Relaxed point defects in HgGa4Sb4Te (R3m)

Each is one defect in a periodic cell, named by the atoms that it adds and removes. Nearby atoms may have rearranged, and its site needn't be the most stable one. Unless it was free, the lattice is the bulk crystal's, which may come from another functional.

One Te vacancy (Ga28Hg7Sb28Te6, charge +2), relaxed in r2SCAN:
69
Lattice="-8.7513 -7.5789 0 2.1878 -11.3683 0 0 -2.5263 18.0987" pbc="T T T"
Hg -2.053 -11.237 0.038
Hg -2.315 -3.771 0.045
Hg 0.015 -0.178 0.048
Hg -4.046 -15.348 0.149
Hg -6.55 -11 0.183
Hg -0.336 -7.727 0.172
Sb -4.388 -7.567 2.718
Sb -6.568 -18.965 2.759
Sb -4.389 -15.142 2.818
Sb -6.573 -11.359 2.846
Sb -2.18 -11.334 2.751
Sb -0.007 -7.566 2.835
Sb -2.223 -3.771 2.758
Ga -6.556 -16.461 3.607
Ga -4.336 -12.615 3.607
Ga -0.003 -12.633 3.614
Ga -6.542 -8.826 3.637
Ga -2.211 -8.838 3.632
Ga -4.37 -5.077 3.621
Ga -0.035 -5.037 3.612
Sb -6.568 -16.42 6.266
Sb -4.377 -12.618 6.265
Sb -0.009 -12.622 6.265
Sb -6.573 -8.824 6.284
Sb -2.211 -8.829 6.281
Sb -4.378 -5.047 6.273
Sb -0.013 -5.045 6.265
Ga -4.363 -17.683 7.127
Ga -6.556 -13.901 7.093
Ga -2.18 -13.898 7.108
Ga -4.38 -10.109 7.123
Ga -0.004 -10.108 7.102
Ga -2.184 -6.318 7.124
Ga 0 -2.532 7.107
Sb -4.369 -17.678 9.78
Sb -6.566 -13.884 9.757
Sb -2.18 -13.884 9.766
Sb -4.38 -10.103 9.779
Sb -0.01 -10.106 9.763
Sb -2.199 -6.303 9.78
Sb -0.007 -2.537 9.764
Ga -6.555 -18.965 10.575
Ga -4.362 -15.156 10.593
Ga -6.556 -11.377 10.62
Ga -2.184 -11.377 10.625
Ga -4.362 -7.594 10.629
Ga 0.008 -7.588 10.585
Ga -2.181 -3.796 10.642
Sb -6.561 -19.009 13.263
Sb -4.313 -15.127 13.278
Sb -6.571 -11.351 13.287
Sb -2.201 -11.382 13.293
Sb -4.351 -7.593 13.298
Sb -0.041 -7.548 13.276
Sb -2.189 -3.787 13.314
Ga -6.543 -16.435 13.647
Ga -4.397 -12.621 14.143
Ga -0.019 -12.642 14.145
Ga -2.17 -8.894 14.148
Ga -6.516 -8.845 14.148
Ga 0.027 -5.04 14.14
Ga -2.152 -16.469 14.152
Te -2.25 -16.309 16.786
Te -4.359 -12.693 16.777
Te 0.141 -12.574 16.779
Te -6.646 -8.838 16.782
Te -2.205 -8.82 16.785
Te -0.031 -5.198 16.775
Hg -4.423 -10.138 18.072

One Te vacancy (Ga28Hg7Sb28Te6, charge -2), loosely relaxed in r2SCAN:
69
Lattice="-8.7513 -7.5789 0 2.1878 -11.3683 0 0 -2.5263 18.0987" pbc="T T T"
Sb -4.418 -15.109 2.621
Sb -6.583 -11.353 2.603
Sb -6.57 -18.926 2.701
Sb -2.218 -11.342 2.679
Sb -4.404 -7.56 2.692
Sb 0.01 -7.545 2.658
Sb -2.186 -3.78 2.664
Ga -0.008 -12.63 3.53
Ga -2.173 -8.825 3.527
Ga -4.396 -5.019 3.498
Ga -6.556 -16.395 3.573
Ga -4.42 -12.617 3.563
Ga -6.572 -8.87 3.55
Ga 0.042 -5.049 3.569
Sb -4.377 -12.61 6.246
Sb -0.011 -12.615 6.217
Sb -6.57 -8.836 6.235
Sb -2.191 -8.809 6.222
Sb -4.402 -5.028 6.207
Sb -0.013 -5.035 6.243
Sb -6.569 -16.412 6.253
Ga -4.365 -17.692 7.126
Ga -6.558 -13.89 7.133
Ga -2.178 -13.892 7.122
Ga -4.359 -10.096 7.123
Ga -0.005 -10.103 7.122
Ga -2.198 -6.296 7.118
Ga -0.001 -2.525 7.119
Sb -4.381 -17.688 9.794
Sb -6.566 -13.897 9.802
Sb -2.186 -13.897 9.797
Sb -4.378 -10.095 9.8
Sb -0.009 -10.107 9.792
Sb -2.195 -6.311 9.802
Sb -0.007 -2.527 9.788
Ga -6.558 -18.969 10.69
Ga -4.359 -15.175 10.696
Ga -6.559 -11.379 10.677
Ga -2.182 -11.387 10.692
Ga -4.367 -7.583 10.704
Ga 0.005 -7.596 10.71
Ga -2.176 -3.797 10.697
Sb -6.571 -18.814 13.339
Sb -6.566 -11.373 13.348
Sb -4.496 -15.222 13.35
Sb -2.187 -11.376 13.368
Sb 0.092 -7.664 13.374
Sb -4.391 -7.567 13.38
Sb -2.172 -3.795 13.38
Ga -2.234 -16.377 14.171
Ga -4.361 -12.708 14.167
Ga 0.085 -12.615 14.168
Ga -6.631 -8.834 14.152
Ga -2.158 -8.83 14.187
Ga 0.013 -5.14 14.171
Ga -6.531 -16.465 14.903
Te -2.323 -16.342 16.833
Te -4.612 -12.759 16.831
Te 0.139 -12.476 16.845
Te -2.019 -8.99 16.841
Te -6.599 -8.656 16.818
Te 0.136 -5.24 16.827
Hg -4.963 -17.309 17.901
Hg -6.563 -14.813 17.912
Hg -2.18 -13.683 18.011
Hg -8.661 -10.232 18.044
Hg -4.406 -10.124 18.032
Hg 0.702 -9.774 17.982
Hg -2.262 -6.361 17.986

One Te vacancy (Ga28Hg7Sb28Te6, charge -1, atomic moments summing to 0.6 μB), loosely relaxed in r2SCAN:
69
Lattice="-8.7513 -7.5789 0 2.1878 -11.3683 0 0 -2.5263 18.0987" pbc="T T T"
Sb -4.427 -15.11 2.583
Sb -6.584 -11.384 2.553
Sb 0.019 -7.546 2.637
Sb -6.571 -18.934 2.721
Sb -2.218 -11.35 2.693
Sb -4.402 -7.565 2.717
Sb -2.191 -3.783 2.686
Ga -4.425 -12.628 3.549
Ga -0.013 -12.635 3.548
Ga -6.573 -8.899 3.527
Ga -2.165 -8.83 3.519
Ga -4.407 -5.02 3.498
Ga -6.554 -16.396 3.561
Ga 0.04 -5.055 3.563
Sb -6.569 -16.409 6.243
Sb -4.383 -12.618 6.234
Sb -0.014 -12.62 6.238
Sb -6.573 -8.85 6.225
Sb -2.185 -8.81 6.217
Sb -4.401 -5.027 6.21
Sb -0.009 -5.033 6.242
Ga -4.367 -17.697 7.105
Ga -6.559 -13.894 7.13
Ga -2.188 -13.896 7.131
Ga -4.36 -10.103 7.104
Ga -0.001 -10.102 7.119
Ga -2.191 -6.302 7.114
Ga -0.003 -2.524 7.134
Sb -4.371 -17.686 9.785
Sb -6.565 -13.885 9.804
Sb -2.191 -13.897 9.81
Sb -4.373 -10.094 9.788
Sb -0.014 -10.104 9.795
Sb -2.188 -6.309 9.808
Sb -0.007 -2.511 9.815
Ga -6.555 -18.935 10.689
Ga -4.374 -15.179 10.693
Ga -6.554 -11.367 10.68
Ga -2.187 -11.385 10.691
Ga -4.36 -7.586 10.696
Ga 0.022 -7.601 10.705
Ga -2.177 -3.798 10.699
Sb -6.562 -18.872 13.369
Sb -4.408 -15.173 13.368
Sb -6.561 -11.37 13.352
Sb -2.181 -11.368 13.368
Sb -4.378 -7.567 13.375
Sb 0.045 -7.615 13.391
Sb -2.172 -3.785 13.382
Ga -2.191 -16.401 14.214
Ga -4.355 -12.664 14.208
Ga 0.057 -12.623 14.208
Ga -6.59 -8.847 14.186
Ga -2.169 -8.84 14.22
Ga 0.014 -5.099 14.21
Ga -6.516 -16.424 14.632
Te -6.595 -8.662 16.837
Te -2.321 -16.36 16.855
Te -4.605 -12.749 16.853
Te 0.126 -12.49 16.865
Te -2.032 -8.992 16.859
Te 0.124 -5.228 16.852
Hg -5.001 -17.307 17.838
Hg -6.578 -14.803 17.812
Hg -2.186 -13.713 18.036
Hg 0.665 -9.784 17.953
Hg -2.261 -6.372 18.021
Hg -8.669 -10.216 18.075
Hg -4.414 -10.127 18.074

One Sb vacancy (Ga28Hg7Sb27Te7, charge +3), relaxed in r2SCAN:
69
Lattice="-8.7513 -7.5789 0 2.1878 -11.3683 0 0 -2.5263 18.0987" pbc="T T T"
Hg -2.152 -11.517 0.006
Sb -4.321 -15.144 2.678
Sb -6.614 -11.413 2.689
Sb -2.272 -11.324 2.716
Sb -4.3 -7.541 2.707
Sb -0.026 -7.539 2.689
Sb -2.194 -3.835 2.691
Ga -4.422 -12.649 3.63
Ga -2.138 -8.834 3.675
Ga -4.367 -5.058 3.654
Ga -0.019 -5.038 3.675
Ga -6.545 -15.881 3.798
Ga -0.484 -12.897 3.804
Ga -6.089 -9.105 3.796
Sb -6.57 -16.416 6.342
Sb -4.393 -12.627 6.283
Sb 0.005 -12.612 6.338
Sb -6.597 -8.818 6.334
Sb -2.214 -8.822 6.308
Sb -0.007 -5.061 6.304
Sb -4.367 -5.03 6.289
Ga -4.335 -17.659 7.16
Ga -6.554 -13.876 7.192
Ga -2.206 -13.898 7.169
Ga -4.372 -10.125 7.162
Ga -0.033 -10.084 7.16
Ga -2.186 -6.312 7.166
Ga 0 -2.569 7.166
Sb -4.38 -17.676 9.806
Sb -6.569 -13.881 9.833
Sb -2.194 -13.887 9.812
Sb -4.386 -10.094 9.807
Sb -0.001 -10.109 9.803
Sb -2.187 -6.299 9.806
Sb -0.006 -2.515 9.814
Ga -4.368 -15.164 10.649
Ga -2.188 -11.371 10.635
Ga -4.359 -7.576 10.635
Ga 0.002 -7.596 10.632
Ga -6.551 -18.954 10.663
Ga -6.561 -11.366 10.667
Ga -2.178 -3.79 10.66
Sb -6.559 -18.96 13.325
Sb -4.368 -15.161 13.302
Sb -6.568 -11.368 13.328
Sb -2.203 -11.361 13.29
Sb -4.351 -7.576 13.289
Sb 0.001 -7.613 13.281
Sb -2.176 -3.785 13.321
Ga -6.542 -16.443 14.109
Ga -2.165 -16.433 14.109
Ga -4.367 -12.65 14.113
Ga -0.016 -12.63 14.124
Ga -2.173 -8.863 14.15
Ga -6.516 -8.841 14.125
Ga 0.014 -5.112 14.102
Te -2.212 -16.468 16.76
Te -6.577 -16.369 16.76
Te -4.289 -12.676 16.766
Te -0.116 -12.55 16.791
Te -2.202 -8.867 16.797
Te -6.393 -8.777 16.786
Te -0.002 -5.246 16.762
Hg 0.03 -2.56 17.024
Hg -4.467 -17.62 18.055
Hg -6.429 -13.845 18.074
Hg -4.308 -10.243 18.094
Hg 0.048 -10.024 18.06
Hg -2.282 -6.36 18.065

One Sb vacancy (Ga28Hg7Sb27Te7, charge -3), loosely relaxed in r2SCAN:
69
Lattice="-8.7513 -7.5789 0 2.1878 -11.3683 0 0 -2.5263 18.0987" pbc="T T T"
Hg -4.371 -15.356 0.032
Hg 0.031 -7.778 0.034
Hg -0.013 -0.393 1.252
Sb -2.268 -11.375 2.681
Sb -6.621 -11.123 2.724
Sb -4.341 -7.444 2.716
Sb -2.08 -3.551 2.722
Sb -4.605 -15.349 2.772
Sb 0.185 -7.738 2.775
Ga 0.266 -12.124 3.361
Ga -6.856 -8.29 3.393
Ga -4.522 -12.663 3.476
Ga -2.169 -8.809 3.466
Ga 0.04 -5.056 3.479
Ga -4.342 -4.875 3.474
Ga -6.579 -17.377 3.626
Sb 0.03 -12.556 6.113
Sb -6.56 -8.769 6.134
Sb -6.557 -16.436 6.234
Sb -4.385 -12.604 6.173
Sb -2.16 -8.815 6.184
Sb -4.37 -5.005 6.19
Sb 0.012 -5.017 6.19
Ga -2.148 -13.851 7.032
Ga -4.367 -10.063 7.032
Ga 0.024 -2.471 7.042
Ga -4.354 -17.672 7.131
Ga -6.55 -13.895 7.06
Ga 0.029 -10.104 7.136
Ga -2.171 -6.296 7.066
Sb -6.559 -13.898 9.745
Sb -2.185 -13.871 9.731
Sb -4.371 -10.099 9.734
Sb 0.002 -2.513 9.735
Sb -4.351 -17.68 9.799
Sb -0.004 -10.108 9.798
Sb -2.188 -6.312 9.755
Ga -4.35 -15.158 10.65
Ga -6.546 -11.378 10.624
Ga 0.015 -7.592 10.637
Ga -2.184 -3.789 10.631
Ga -6.541 -18.958 10.672
Ga -2.183 -11.378 10.674
Ga -4.352 -7.605 10.683
Sb -6.56 -18.982 13.341
Sb -4.37 -15.17 13.321
Sb -6.577 -11.396 13.293
Sb -2.195 -11.394 13.344
Sb 0.009 -7.63 13.296
Sb -2.19 -3.816 13.302
Sb -4.371 -7.615 13.358
Ga -6.543 -16.459 14.199
Ga -2.176 -16.462 14.212
Ga -4.381 -12.658 14.204
Ga -0.001 -12.677 14.242
Ga -2.16 -8.88 14.212
Ga 0.009 -5.131 14.166
Ga -6.552 -8.898 14.257
Te 0.002 -4.845 16.746
Te -2.224 -16.485 16.84
Te -6.56 -16.416 16.819
Te 0.2 -12.812 16.848
Te -4.385 -12.583 16.82
Te -2.129 -8.86 16.839
Te -6.839 -9.024 16.865
Hg -2.138 -13.834 18.035
Hg -6.688 -13.86 18.08
Hg -4.473 -9.948 18.08
Hg -2.023 -6.279 18.079

One Sb vacancy (Ga28Hg7Sb27Te7, charge +1), loosely relaxed in r2SCAN:
69
Lattice="-8.7513 -7.5789 0 2.1878 -11.3683 0 0 -2.5263 18.0987" pbc="T T T"
Sb -4.348 -15.176 2.544
Sb -6.62 -11.399 2.528
Sb -2.142 -3.827 2.546
Sb -2.209 -11.382 2.579
Sb 0.007 -7.587 2.561
Sb -4.317 -7.508 2.559
Hg -6.604 -18.893 3.218
Ga -4.428 -12.64 3.491
Ga -2.158 -8.858 3.522
Ga -4.354 -5.015 3.531
Ga -6.536 -16.116 3.642
Ga -0.239 -12.807 3.629
Ga -6.258 -8.992 3.618
Ga 0.007 -5.051 3.556
Sb -4.395 -12.615 6.166
Sb -0.007 -12.614 6.248
Sb -6.582 -8.818 6.235
Sb -2.201 -8.814 6.187
Sb -0.014 -5.055 6.21
Sb -4.367 -5.024 6.191
Sb -6.569 -16.383 6.268
Ga -4.348 -17.654 7.097
Ga -2.225 -13.898 7.093
Ga -6.561 -13.844 7.125
Ga -4.341 -10.119 7.087
Ga -0.02 -10.081 7.107
Ga -2.194 -6.314 7.107
Ga -0.002 -2.55 7.099
Sb -4.376 -17.673 9.758
Sb -6.568 -13.878 9.779
Sb -2.198 -13.875 9.755
Sb -4.388 -10.093 9.758
Sb -0.011 -10.088 9.769
Sb -2.208 -6.307 9.767
Sb -0.006 -2.514 9.757
Ga -6.558 -18.947 10.633
Ga -4.37 -15.162 10.634
Ga -6.56 -11.365 10.643
Ga -2.184 -11.37 10.642
Ga -0.004 -7.571 10.637
Ga -2.185 -3.79 10.629
Ga -4.38 -7.59 10.659
Sb -6.564 -18.978 13.298
Sb -4.37 -15.165 13.295
Sb -6.575 -11.378 13.301
Sb -2.185 -11.389 13.313
Sb -4.386 -7.607 13.327
Sb 0.002 -7.589 13.298
Sb -2.184 -3.801 13.29
Ga -6.552 -16.459 14.111
Ga -2.17 -16.452 14.138
Ga -4.374 -12.652 14.148
Ga -2.169 -8.873 14.131
Ga 0.006 -12.665 14.198
Ga -6.557 -8.878 14.218
Ga 0.009 -5.091 14.184
Te -6.562 -16.393 16.745
Te -2.208 -16.49 16.776
Te 0.269 -12.832 16.813
Te -4.313 -12.607 16.787
Te -6.862 -9.044 16.827
Te -2.14 -8.862 16.772
Te 0.009 -4.728 16.784
Hg -6.666 -13.805 17.843
Hg -4.396 -17.882 17.869
Hg -2.054 -13.88 17.906
Hg 0.041 -10.309 17.884
Hg -4.48 -9.973 17.885
Hg -2.001 -6.271 17.86

One Sb vacancy (Ga28Hg7Sb27Te7, charge -1), loosely relaxed in r2SCAN:
69
Lattice="-8.7513 -7.5789 0 2.1878 -11.3683 0 0 -2.5263 18.0987" pbc="T T T"
Sb -4.418 -15.259 2.612
Sb -2.323 -11.372 2.603
Sb -6.585 -11.33 2.609
Sb -4.27 -7.527 2.617
Sb -0.031 -7.549 2.596
Sb -2.16 -3.65 2.647
Hg -6.482 -19.011 3.022
Ga -4.477 -12.694 3.485
Ga -0.092 -12.437 3.492
Ga -2.166 -8.859 3.5
Ga -6.444 -8.769 3.457
Ga -4.336 -5.008 3.504
Ga -0.009 -4.983 3.509
Ga -6.661 -16.339 3.574
Sb -6.567 -16.443 6.231
Sb -4.383 -12.641 6.169
Sb -0.016 -12.626 6.175
Sb -6.508 -8.864 6.16
Sb -2.178 -8.843 6.185
Sb -4.369 -5.039 6.184
Sb -0.004 -5.048 6.186
Ga 0.027 -2.513 7.043
Ga -4.341 -17.728 7.069
Ga -6.558 -13.892 7.079
Ga -2.188 -13.904 7.082
Ga -4.339 -10.129 7.095
Ga -0.006 -10.133 7.108
Ga -2.18 -6.328 7.076
Sb -4.372 -17.69 9.743
Sb -6.566 -13.898 9.75
Sb 0.001 -2.524 9.721
Sb -2.195 -13.89 9.753
Sb -4.358 -10.121 9.765
Sb -0.001 -10.109 9.772
Sb -2.192 -6.319 9.752
Ga -6.547 -18.968 10.64
Ga -4.366 -15.177 10.631
Ga -6.555 -11.378 10.627
Ga -4.367 -7.604 10.645
Ga 0.01 -7.59 10.638
Ga -2.178 -3.799 10.626
Ga -2.164 -11.391 10.674
Sb -6.561 -18.985 13.309
Sb -4.374 -15.175 13.295
Sb -6.58 -11.386 13.289
Sb -2.175 -11.396 13.338
Sb -4.376 -7.606 13.316
Sb 0.011 -7.596 13.301
Sb -2.178 -3.806 13.295
Ga -6.548 -16.467 14.151
Ga -2.17 -16.454 14.156
Ga -4.378 -12.655 14.152
Ga 0.012 -12.674 14.24
Ga -6.544 -8.881 14.222
Ga -2.163 -8.87 14.155
Ga 0.01 -5.1 14.206
Te -2.212 -16.472 16.788
Te -6.564 -16.398 16.778
Te -4.356 -12.585 16.778
Te -6.84 -9.033 16.823
Te -2.155 -8.807 16.785
Te 0.005 -4.742 16.794
Te 0.249 -12.828 16.852
Hg -4.38 -17.88 17.946
Hg -6.679 -13.815 17.945
Hg -2.106 -13.846 17.949
Hg -0.003 -10.29 17.93
Hg -4.47 -9.956 17.969
Hg -2.009 -6.227 17.996

One Sb vacancy (Ga28Hg7Sb27Te7, charge +2, atomic moments summing to 0.4 μB), relaxed in r2SCAN:
69
Lattice="-8.7513 -7.5789 0 2.1878 -11.3683 0 0 -2.5263 18.0987" pbc="T T T"
Hg -2.152 -11.49 0.015
Hg -6.423 -11.357 0.066
Hg -4.293 -7.701 0.058
Sb -4.311 -15.158 2.697
Sb -2.264 -11.341 2.733
Sb -0.011 -7.556 2.718
Sb -2.158 -3.842 2.697
Sb -6.596 -11.318 2.765
Sb -4.376 -7.577 2.76
Ga -4.443 -12.637 3.625
Ga -6.627 -8.767 3.588
Ga -2.179 -8.827 3.644
Ga -4.334 -5.078 3.625
Ga 0.037 -5.041 3.654
Ga -6.525 -15.936 3.796
Ga -0.43 -12.889 3.787
Sb -6.558 -16.424 6.35
Sb -4.382 -12.622 6.28
Sb 0.019 -12.622 6.336
Sb -6.579 -8.824 6.251
Sb -2.217 -8.826 6.288
Sb -4.374 -5.04 6.274
Sb -0.005 -5.049 6.295
Ga -4.391 -10.111 7.139
Ga -0.034 -10.087 7.144
Ga -2.184 -6.313 7.149
Ga -4.335 -17.706 7.152
Ga -6.552 -13.875 7.173
Ga -2.197 -13.907 7.157
Ga 0.045 -2.546 7.156
Sb -4.371 -17.679 9.801
Sb -6.562 -13.884 9.82
Sb -2.186 -13.892 9.807
Sb -4.378 -10.099 9.796
Sb 0.003 -10.116 9.793
Sb -2.181 -6.304 9.796
Sb 0.005 -2.526 9.808
Ga -4.362 -15.168 10.647
Ga -2.184 -11.376 10.639
Ga -4.353 -7.584 10.635
Ga 0.01 -7.602 10.625
Ga -6.543 -18.962 10.655
Ga -6.546 -11.371 10.671
Ga -2.17 -3.795 10.663
Sb -6.557 -18.969 13.32
Sb -4.36 -15.164 13.304
Sb -6.558 -11.378 13.332
Sb -2.196 -11.377 13.298
Sb -4.344 -7.584 13.288
Sb 0.007 -7.618 13.275
Sb -2.172 -3.792 13.327
Ga -6.536 -16.45 14.106
Ga -2.16 -16.444 14.125
Ga -4.361 -12.659 14.147
Ga -6.514 -8.847 14.131
Ga 0.02 -5.118 14.113
Ga -0.007 -12.639 14.151
Ga -2.164 -8.873 14.15
Te -2.207 -16.46 16.772
Te -6.555 -16.366 16.752
Te -4.312 -12.669 16.793
Te -0.087 -12.544 16.814
Te -2.194 -8.886 16.794
Te -6.385 -8.787 16.784
Te 0.021 -5.275 16.767
Hg -8.707 -10.169 17.052
Hg -4.46 -17.634 18.077
Hg 0.074 -9.988 18.096
Hg -2.278 -6.375 18.072

One Sb vacancy (Ga28Hg7Sb27Te7, charge -2, atomic moments summing to 0.5 μB), loosely relaxed in r2SCAN:
69
Lattice="-8.7513 -7.5789 0 2.1878 -11.3683 0 0 -2.5263 18.0987" pbc="T T T"
Sb -4.389 -15.186 2.644
Sb -6.583 -11.349 2.641
Sb -2.279 -11.345 2.632
Sb -4.317 -7.575 2.644
Sb 0.001 -7.529 2.643
Sb -2.223 -3.713 2.658
Hg -6.541 -18.98 3.011
Ga -0.051 -12.523 3.446
Ga -6.528 -8.797 3.425
Ga -6.597 -16.42 3.493
Ga -4.424 -12.659 3.474
Ga -2.147 -8.836 3.492
Ga -4.368 -5.063 3.492
Ga -0.032 -4.994 3.487
Sb -6.526 -8.857 6.147
Sb -6.56 -16.412 6.189
Sb -4.378 -12.629 6.168
Sb -0.025 -12.631 6.157
Sb -2.178 -8.842 6.185
Sb -4.379 -5.044 6.182
Sb -0.004 -5.044 6.178
Ga 0.015 -2.513 7.031
Ga -4.361 -17.718 7.056
Ga -6.554 -13.896 7.07
Ga -2.184 -13.902 7.077
Ga -4.35 -10.12 7.084
Ga 0.02 -10.126 7.075
Ga -2.179 -6.325 7.065
Sb -4.377 -17.691 9.736
Sb -6.564 -13.887 9.745
Sb -2.189 -6.317 9.746
Sb -0.001 -2.524 9.716
Sb -2.198 -13.895 9.752
Sb -4.358 -10.118 9.76
Sb 0.005 -10.107 9.751
Ga -6.55 -18.97 10.638
Ga -4.37 -15.178 10.631
Ga -6.555 -11.375 10.632
Ga -4.368 -7.601 10.639
Ga 0.014 -7.591 10.632
Ga -2.175 -3.799 10.627
Ga -2.158 -11.391 10.663
Sb -6.558 -18.986 13.309
Sb -4.375 -15.177 13.296
Sb -6.58 -11.379 13.295
Sb -2.173 -11.398 13.329
Sb -4.372 -7.603 13.311
Sb 0.013 -7.599 13.299
Sb -2.174 -3.805 13.297
Ga -6.547 -16.47 14.16
Ga -2.166 -16.45 14.16
Ga -4.377 -12.655 14.156
Ga 0.016 -12.672 14.248
Ga -6.539 -8.874 14.235
Ga -2.163 -8.874 14.159
Ga 0.012 -5.103 14.218
Te -2.208 -16.458 16.785
Te -6.566 -16.398 16.781
Te -4.361 -12.586 16.78
Te -6.825 -9.006 16.831
Te -2.153 -8.815 16.784
Te 0.009 -4.75 16.804
Te 0.244 -12.81 16.855
Hg -4.377 -17.854 17.992
Hg -6.678 -13.819 17.987
Hg -2.107 -13.835 17.978
Hg -0.004 -10.282 17.991
Hg -4.464 -9.954 17.998
Hg -2.014 -6.231 18.014

One Hg vacancy (Ga28Hg6Sb28Te7, charge -2), loosely relaxed in r2SCAN:
69
Lattice="-8.7513 -7.5789 0 2.1878 -11.3683 0 0 -2.5263 18.0987" pbc="T T T"
Sb -6.569 -18.935 2.375
Sb -4.411 -15.167 2.709
Sb -2.171 -11.377 2.703
Sb -6.576 -11.337 2.696
Sb -4.4 -7.574 2.708
Sb 0.014 -7.589 2.697
Sb -2.188 -3.761 2.707
Ga -6.559 -16.556 3.528
Ga -4.374 -12.638 3.526
Ga 0.124 -12.58 3.523
Ga -2.18 -8.853 3.539
Ga -6.666 -8.787 3.517
Ga -4.369 -5.052 3.545
Ga 0.007 -5.068 3.537
Sb -6.569 -16.422 6.217
Sb -4.383 -12.626 6.219
Sb 0.006 -12.614 6.216
Sb -6.581 -8.829 6.214
Sb -2.192 -8.836 6.232
Sb -4.382 -5.042 6.234
Sb -0.005 -5.049 6.23
Ga -4.372 -17.692 7.116
Ga -6.555 -13.911 7.101
Ga -2.172 -13.889 7.098
Ga -4.38 -10.107 7.101
Ga 0.012 -10.11 7.122
Ga -2.181 -6.322 7.118
Ga 0.005 -2.529 7.114
Sb -4.376 -17.681 9.793
Sb -6.565 -13.888 9.783
Sb -2.189 -13.883 9.78
Sb -4.383 -10.105 9.787
Sb -0.003 -10.092 9.801
Sb -2.197 -6.31 9.798
Sb -0.004 -2.519 9.79
Ga -6.555 -18.952 10.692
Ga -4.363 -15.165 10.675
Ga -6.557 -11.38 10.69
Ga -2.177 -11.375 10.69
Ga -4.371 -7.596 10.696
Ga 0.008 -7.576 10.689
Ga -2.182 -3.793 10.686
Sb -4.376 -15.158 13.342
Sb -6.564 -18.967 13.358
Sb -6.581 -11.373 13.357
Sb -2.191 -11.375 13.36
Sb -4.376 -7.584 13.368
Sb 0.005 -7.584 13.357
Sb -2.182 -3.791 13.352
Ga -6.548 -16.449 14.21
Ga -2.173 -16.432 14.22
Ga -4.377 -12.643 14.219
Ga -2.172 -8.858 14.217
Ga -0.006 -12.645 14.271
Ga -6.54 -8.858 14.281
Ga 0.006 -5.09 14.277
Te -2.22 -16.454 16.845
Te -6.567 -16.386 16.833
Te -4.345 -12.597 16.846
Te -2.174 -8.83 16.846
Te 0.24 -12.792 16.863
Te -6.844 -9.002 16.87
Te -0.005 -4.742 16.862
Hg -6.691 -13.807 18.038
Hg -2.073 -13.822 18.048
Hg 0.001 -10.277 18.038
Hg -4.38 -17.864 18.055
Hg -4.502 -9.972 18.056
Hg -2.026 -6.241 18.051

One Ga vacancy (Ga27Hg7Sb28Te7, charge -3), relaxed in r2SCAN:
69
Lattice="-8.7513 -7.5789 0 2.1878 -11.3683 0 0 -2.5263 18.0987" pbc="T T T"
Hg -6.564 -11.368 0.005
Hg -2.182 -11.368 0
Hg -4.366 -7.579 0.002
Hg 0.02 -7.592 0
Sb -6.575 -18.94 2.737
Sb -4.385 -15.153 2.738
Sb -6.573 -11.356 2.743
Sb -2.2 -11.361 2.739
Sb -4.392 -7.571 2.741
Sb -0.007 -7.573 2.74
Sb -2.192 -3.776 2.734
Ga -6.558 -16.431 3.638
Ga -4.373 -12.642 3.624
Ga 0.002 -12.635 3.632
Ga -6.567 -8.847 3.64
Ga -2.188 -8.846 3.621
Ga -4.366 -5.056 3.621
Ga 0.004 -5.06 3.622
Sb -6.566 -16.442 6.299
Sb -4.385 -12.62 6.288
Sb 0.013 -12.61 6.293
Sb -6.608 -8.815 6.3
Sb -2.198 -8.838 6.28
Sb -4.387 -5.043 6.28
Sb 0.002 -5.034 6.281
Ga -2.177 -6.315 7.149
Ga -6.56 -13.921 7.159
Ga -2.164 -13.891 7.157
Ga -4.399 -10.088 7.16
Ga -4.351 -17.677 7.273
Ga -0.013 -10.1 7.254
Ga -0.001 -2.547 7.276
Sb -6.549 -13.908 9.816
Sb -2.172 -13.87 9.815
Sb -4.423 -10.083 9.82
Sb -2.181 -6.313 9.803
Sb -4.61 -17.805 9.903
Sb 0.203 -10.237 9.887
Sb -0.014 -2.228 9.902
Ga -4.326 -15.262 10.57
Ga -6.684 -11.35 10.557
Ga -2.134 -11.294 10.563
Ga -0.001 -7.688 10.564
Ga -4.449 -7.507 10.569
Ga -2.066 -3.76 10.561
Sb -6.56 -18.947 12.975
Sb -4.396 -15.168 13.27
Sb -2.167 -11.384 13.265
Sb -6.569 -11.344 13.261
Sb -4.393 -7.589 13.269
Sb 0.031 -7.595 13.266
Sb -2.184 -3.769 13.266
Ga -6.543 -16.559 14.102
Ga -2.172 -16.431 14.103
Ga -4.371 -12.641 14.1
Ga 0.123 -12.588 14.098
Ga -2.171 -8.857 14.096
Ga -6.655 -8.794 14.097
Ga 0.013 -5.071 14.101
Te -6.566 -16.406 16.78
Te -2.193 -16.419 16.777
Te -4.381 -12.629 16.773
Te -0.008 -12.632 16.776
Te -6.553 -8.841 16.776
Te -2.18 -8.844 16.771
Te -0.001 -5.044 16.775
Hg -6.556 -21.458 18.096
Hg -4.388 -17.694 18.095
Hg -2.182 -6.32 18.093
